Relaxed crystal structures

SnSe5 (C2/m), relaxed in r2SCAN+rVV10:
{"group": "C2/m", "cell": {"a": 12.601, "b": 3.793, "c": 6.462, "beta": 100.25}, "sites": [["Sn", "2a", 0, 0, 0], ["Se", "2d", 0, 0.5, 0.5], ["Se", "4i", 0.127, 0, 0.3845], ["Se", "4i", 0.372, 0, 0.1244]]}

Y2SnSe4 (R-3m), relaxed in r2SCAN+rVV10:
{"group": "R-3m", "cell": {"a": 4.16, "c": 39.475}, "sites": [["Sn", "3a", 0, 0, 0], ["Y", "6c", 0, 0, 0.4261], ["Se", "6c", 0, 0, 0.1265], ["Se", "6c", 0, 0, 0.2877]]}

Y2SnSe4 (R-3m), relaxed in r2SCAN:
{"group": "R-3m", "cell": {"a": 4.183, "c": 40.352}, "sites": [["Sn", "3a", 0, 0, 0], ["Y", "6c", 0, 0, 0.4244], ["Se", "6c", 0, 0, 0.1239], ["Se", "6c", 0, 0, 0.2885]]}

Zr2SnSe5 (P3m1), relaxed in r2SCAN+rVV10:
{"group": "P3m1", "cell": {"a": 3.805, "c": 17.123}, "sites": [["Se", "1b", "1/3", "2/3", 0], ["Zr", "1a", 0, 0, 0.0909], ["Se", "1c", "2/3", "1/3", 0.1824], ["Se", "1b", "1/3", "2/3", 0.3601], ["Zr", "1a", 0, 0, 0.4509], ["Se", "1c", "2/3", "1/3", 0.543], ["Sn", "1b", "1/3", "2/3", 0.724], ["Se", "1a", 0, 0, 0.8155]]}

Zr2SnSe6 (P-31m), relaxed in r2SCAN+rVV10:
{"group": "P-31m", "cell": {"a": 6.599, "c": 6.255}, "sites": [["Sn", "1a", 0, 0, 0], ["Zr", "2c", "1/3", "2/3", 0], ["Se", "6k", 0.3355, 0, 0.2522]]}

Zr2SnSe5 (Cm), relaxed in r2SCAN+rVV10:
{"group": "Cm", "cell": {"a": 16.696, "b": 3.803, "c": 10.57, "beta": 139.45}, "sites": [["Zr", "2a", 0, 0, 0], ["Zr", "2a", 0.2146, 0, 0.7771], ["Se", "2a", 0.6585, 0, 0.2349], ["Se", "2a", 0.8711, 0, 0.0567], ["Se", "2a", 0.0769, 0, 0.8258], ["Se", "2a", 0.3436, 0, 0.7182], ["Se", "2a", 0.575, 0, 0.5072], ["Sn", "2a", 0.4224, 0, 0.5348]]}

SnNb2Se4 (P-3m1), relaxed in r2SCAN+rVV10:
{"group": "P-3m1", "cell": {"a": 3.454, "c": 14.997}, "sites": [["Sn", "1a", 0, 0, 0], ["Nb", "2c", 0, 0, 0.2909], ["Se", "2d", "1/3", "2/3", 0.1787], ["Se", "2d", "1/3", "2/3", 0.4008]]}

SnNb2Se4 (R-3m), no spin, relaxed in r2SCAN+rVV10:
{"group": "R-3m", "cell": {"a": 3.45, "c": 46.237}, "sites": [["Sn", "3a", 0, 0, 0], ["Nb", "6c", 0, 0, 0.4321], ["Se", "6c", 0, 0, 0.0627], ["Se", "6c", 0, 0, 0.1346]]}

Y2SnSe4 (Pmm2), relaxed in r2SCAN+rVV10:
{"group": "Pmm2", "cell": {"a": 4.075, "b": 5.732, "c": 8.628}, "sites": [["Se", "1b", 0, 0.5, 0], ["Y", "1d", 0.5, 0.5, 0.2246], ["Se", "1c", 0.5, 0, 0.2539], ["Y", "1a", 0, 0, 0.4881], ["Se", "1b", 0, 0.5, 0.4656], ["Sn", "1d", 0.5, 0.5, 0.7684], ["Se", "1c", 0.5, 0, 0.7149]]}

Y2SnSe4 (Pnma), relaxed in r2SCAN+rVV10:
{"group": "Pnma", "cell": {"a": 12.75, "b": 4.099, "c": 14.742}, "sites": [["Sn", "4c", 0.7236, 0.25, 0.6778], ["Y", "4c", 0.4135, 0.25, 0.0884], ["Y", "4c", 0.433, 0.25, 0.6152], ["Se", "4c", 0.2069, 0.25, 0.1731], ["Se", "4c", 0.1274, 0.25, 0.4628], ["Se", "4c", 0.5415, 0.25, 0.7818], ["Se", "4c", 0.4114, 0.25, 0.4239]]}

Y2SnSe4 (C2/m), relaxed in r2SCAN+rVV10:
{"group": "C2/m", "cell": {"a": 14.1, "b": 4.121, "c": 7.117, "beta": 100.57}, "sites": [["Sn", "2a", 0, 0, 0], ["Y", "4i", 0.2474, 0, 0.7429], ["Se", "4i", 0.1371, 0, 0.3682], ["Se", "4i", 0.632, 0, 0.8824]]}

Y2SnSe4 (Cmc21), relaxed in r2SCAN+rVV10:
{"group": "Cmc2_1", "cell": {"a": 4.098, "b": 13.559, "c": 13.876}, "sites": [["Y", "4a", 0, 0.1283, 0], ["Y", "4a", 0, 0.1527, 0.3681], ["Sn", "4a", 0, 0.4072, 0.1543], ["Se", "4a", 0, 0.0469, 0.1895], ["Se", "4a", 0, 0.2188, 0.8165], ["Se", "4a", 0, 0.2415, 0.5517], ["Se", "4a", 0, 0.4812, 0.9541]]}
